Relaxed structures: BaCaFeN2

Films of BaCaFeN2 with (010) faces were cut to different thicknesses. Each has the bulk's composition, and bare surfaces. Indices refer to the conventional cell of the ordered crystal (C2/m). The in-plane lattice was held at the bulk's, and all atoms relaxed.

BaCaFeN2 (C2/m), spin-polarized, not the ground state, relaxed in PBEsol:
{"group": "C2/m", "cell": {"a": 12.135, "b": 4.925, "c": 8.128, "beta": 130.22}, "sites": [["Ba", "4i", 0.0798, 0, 0.3526], ["Ca", "4i", 0.1951, 0.5, 0.8338], ["Fe", "4i", 0.1257, 0.5, 0.1091], ["N", "4i", 0.0089, 0.5, 0.1783], ["N", "4i", 0.1918, 0, 0.7824]]}

The (010) surface of BaCaFeN2 (C2/m), 4.9 Å film, spin-polarized, not the ground state, relaxed in r2SCAN:
20
Lattice="9.4938 0.0914 0 -0.1821 8.3399 0 0 0 15.4627" pbc="T T F"
Ba 5.416 1.767 6.291
Ba 3.896 6.664 6.291
Ca 1.647 2.819 6.42
Ca 7.664 5.612 6.42
N 2.865 0.702 6.806
N 6.447 7.729 6.806
Fe 1.162 0.108 6.905
N 9.361 1.503 6.873
N -0.05 6.928 6.873
Fe 8.149 8.323 6.905
N 4.788 2.804 8.59
Fe 3.494 4.108 8.558
Fe 5.818 4.324 8.558
N 4.523 5.628 8.59
N 1.791 3.514 8.657
N 7.521 4.918 8.657
Ca 3.008 1.396 9.043
Ca 6.303 7.035 9.043
Ba 8.734 2.54 9.172
Ba 0.578 5.891 9.172

The (010) surface of BaCaFeN2 (C2/m), 4.9 Å film, spin-polarized, not the ground state, relaxed in PBEsol:
20
Lattice="9.2713 0 0 -0.2562 8.123 0 0 0 15.4627" pbc="T T F"
Ba 5.307 1.691 6.283
Ba 3.708 6.432 6.283
Ca 1.616 2.795 6.442
Ca 7.399 5.328 6.442
N 2.812 0.676 6.748
N 6.203 7.447 6.748
Fe 1.141 0.11 6.928
N 9.13 1.341 6.881
N -0.115 6.782 6.881
Fe 7.875 8.013 6.928
Fe 3.367 3.951 8.535
Fe 5.648 4.172 8.535
N 4.649 2.72 8.582
N 4.366 5.403 8.582
N 1.696 3.385 8.715
N 7.32 4.738 8.715
Ca 2.892 1.267 9.021
Ca 6.124 6.856 9.021
Ba 8.472 2.371 9.18
Ba 0.543 5.752 9.18

The (010) surface of BaCaFeN2 (C2/m), 9.9 Å film, spin-polarized, not the ground state, relaxed in r2SCAN:
40
Lattice="9.4938 0.0914 0 -0.1821 8.3399 0 0 0 20.388" pbc="T T F"
Ba 5.364 1.792 6.328
Ba 3.948 6.64 6.328
Ca 1.693 2.839 6.491
Ca 7.619 5.592 6.491
Fe 1.167 0.091 6.645
N 9.397 1.508 6.647
N -0.085 6.924 6.647
Fe 8.145 8.34 6.645
N 2.876 0.699 6.679
N 6.436 7.733 6.679
N 4.856 2.756 8.811
Fe 3.496 4.045 8.804
Fe 5.816 4.386 8.804
N 4.456 5.675 8.811
N 1.794 3.384 8.891
N 7.517 5.047 8.891
Ca 2.955 1.201 9.005
Ba 8.661 2.394 9.003
Ba 0.651 6.037 9.003
Ca 6.357 7.231 9.005
Ba 5.489 1.913 11.385
Ca 1.701 3.015 11.383
Ca 7.611 5.416 11.383
Ba 3.823 6.518 11.385
N 2.861 0.832 11.497
N 6.45 7.6 11.497
Fe 1.16 0.171 11.584
N 9.294 1.551 11.577
N 0.018 6.881 11.577
Fe 8.151 8.261 11.584
N 4.753 2.8 13.741
N 1.78 3.517 13.709
Fe 3.489 4.124 13.743
Fe 5.822 4.307 13.743
N 7.532 4.914 13.709
N 4.559 5.632 13.741
Ca 2.963 1.377 13.897
Ca 6.349 7.055 13.897
Ba 8.786 2.515 14.06
Ba 0.526 5.916 14.06

The (010) surface of BaCaFeN2 (C2/m), 9.9 Å film, spin-polarized, not the ground state, relaxed in PBEsol:
40
Lattice="9.2713 0 0 -0.2562 8.123 0 0 0 20.388" pbc="T T F"
Ba 5.264 1.736 6.376
Ba 3.751 6.387 6.376
Ca 1.671 2.82 6.534
Ca 7.344 5.303 6.534
N 9.151 1.341 6.637
N -0.135 6.782 6.637
Fe 1.142 0.104 6.687
N 2.821 0.672 6.663
N 6.194 7.451 6.663
Fe 7.873 8.019 6.687
N 4.664 2.68 8.814
Fe 3.349 3.91 8.812
Fe 5.666 4.213 8.812
N 4.351 5.443 8.814
N 1.677 3.3 8.911
N 7.339 4.823 8.911
Ca 2.812 1.109 9.007
Ba 8.448 2.209 9.033
Ba 0.567 5.914 9.033
Ca 6.203 7.014 9.007
Ba 5.33 1.853 11.355
Ca 1.695 2.953 11.381
Ca 7.32 5.17 11.381
Ba 3.685 6.27 11.355
N 2.831 0.762 11.477
N 6.184 7.361 11.477
Fe 1.159 0.151 11.576
N 9.115 1.382 11.574
N -0.1 6.741 11.574
Fe 7.856 7.972 11.576
N 1.686 3.389 13.725
Fe 3.366 3.958 13.701
Fe 5.649 4.165 13.701
N 7.329 4.734 13.725
N 4.628 2.72 13.751
N 4.387 5.402 13.751
Ca 2.836 1.241 13.854
Ca 6.179 6.882 13.854
Ba 8.515 2.326 14.012
Ba 0.5 5.797 14.012
